Relaxed crystal structures

Ba3RhZn3 (C2/m), relaxed in r2SCAN:
{"group": "C2/m", "cell": {"a": 12.192, "b": 4.404, "c": 16.493, "beta": 106.47}, "sites": [["Ba", "4i", 0.0234, 0, 0.3947], ["Ba", "4i", 0.1022, 0, 0.922], ["Ba", "4i", 0.2582, 0, 0.2499], ["Rh", "4i", 0.2819, 0, 0.6159], ["Zn", "4i", 0.3001, 0, 0.4632], ["Zn", "4i", 0.396, 0, 0.9123], ["Zn", "4i", 0.4407, 0, 0.7576]]}

Ba3RhZn3 (Cmcm), relaxed in r2SCAN:
{"group": "Cmcm", "cell": {"a": 4.238, "b": 16.479, "c": 13.064}, "sites": [["Ba", "4c", 0, 0.8106, 0.25], ["Ba", "8f", 0, 0.1153, 0.0487], ["Rh", "4c", 0, -0.0114, 0.25], ["Zn", "4c", 0, 0.5859, 0.25], ["Zn", "8f", 0, 0.4558, 0.1403]]}

Li5RhZn2 (Pbam), relaxed in r2SCAN:
{"group": "Pbam", "cell": {"a": 5.368, "b": 10.506, "c": 4.155}, "sites": [["Li", "2a", 0, 0, 0], ["Li", "4g", 0.1037, 0.2487, 0], ["Li", "4h", 0.194, 0.8715, 0.5], ["Rh", "2c", 0, 0.5, 0], ["Zn", "4h", 0.1693, 0.6078, 0.5]]}

Li5RhZn2 (R-3m), relaxed in r2SCAN:
{"group": "R-3m", "cell": {"a": 4.273, "c": 22.967}, "sites": [["Rh", "3a", 0, 0, 0], ["Zn", "6c", 0, 0, 0.3696], ["Li", "6c", 0, 0, 0.1116], ["Li", "6c", 0, 0, 0.2601], ["Li", "3b", 0, 0, 0.5]]}

Li3Rh2Zn4 (P-3m1), relaxed in r2SCAN:
{"group": "P-3m1", "cell": {"a": 4.21, "c": 7.852}, "sites": [["Li", "1a", 0, 0, 0], ["Li", "2d", "1/3", "2/3", 0.4428], ["Rh", "2d", "1/3", "2/3", 0.7878], ["Zn", "2c", 0, 0, 0.3253], ["Zn", "2d", "1/3", "2/3", 0.1149]]}

CaRhZn2 (Pnma), relaxed in r2SCAN:
{"group": "Pnma", "cell": {"a": 15.23, "b": 7.027, "c": 5.618}, "sites": [["Ca", "4c", 0.1032, 0.25, 0.2571], ["Ca", "4c", 0.3619, 0.25, 0.9721], ["Rh", "4c", 0.1901, 0.25, 0.7168], ["Rh", "4c", 0.4296, 0.25, 0.4892], ["Zn", "8d", 0.0464, 0.0651, 0.7816], ["Zn", "8d", 0.2105, 0.5543, 0.9538]]}

CaRhZn2 (Cmcm), relaxed in r2SCAN:
{"group": "Cmcm", "cell": {"a": 4.155, "b": 10.237, "c": 7.065}, "sites": [["Ca", "4c", 0, 0.0628, 0.25], ["Rh", "4c", 0, 0.7792, 0.25], ["Zn", "8f", 0, 0.3438, 0.0616]]}

PrRh2Zn4 (P42/mnm), relaxed in r2SCAN:
{"group": "P4_2/mnm", "cell": {"a": 7.609, "c": 4.065}, "sites": [["Pr", "2a", 0, 0, 0], ["Rh", "4f", 0.2847, 0.2847, 0], ["Zn", "8i", 0.1475, 0.593, 0]]}

Li3Rh2Zn4 (P-3m1), relaxed in BEEF-vdW:
{"group": "P-3m1", "cell": {"a": 4.29, "c": 7.986}, "sites": [["Li", "1a", 0, 0, 0], ["Li", "2d", "1/3", "2/3", 0.4416], ["Rh", "2d", "1/3", "2/3", 0.7854], ["Zn", "2c", 0, 0, 0.3272], ["Zn", "2d", "1/3", "2/3", 0.1131]]}

PrRh2Zn4 (I4/mmm), relaxed in r2SCAN:
{"group": "I4/mmm", "cell": {"a": 6.455, "c": 5.411}, "sites": [["Pr", "2a", 0, 0, 0], ["Rh", "4d", 0, 0.5, 0.25], ["Zn", "8h", 0.3096, 0.3096, 0]]}
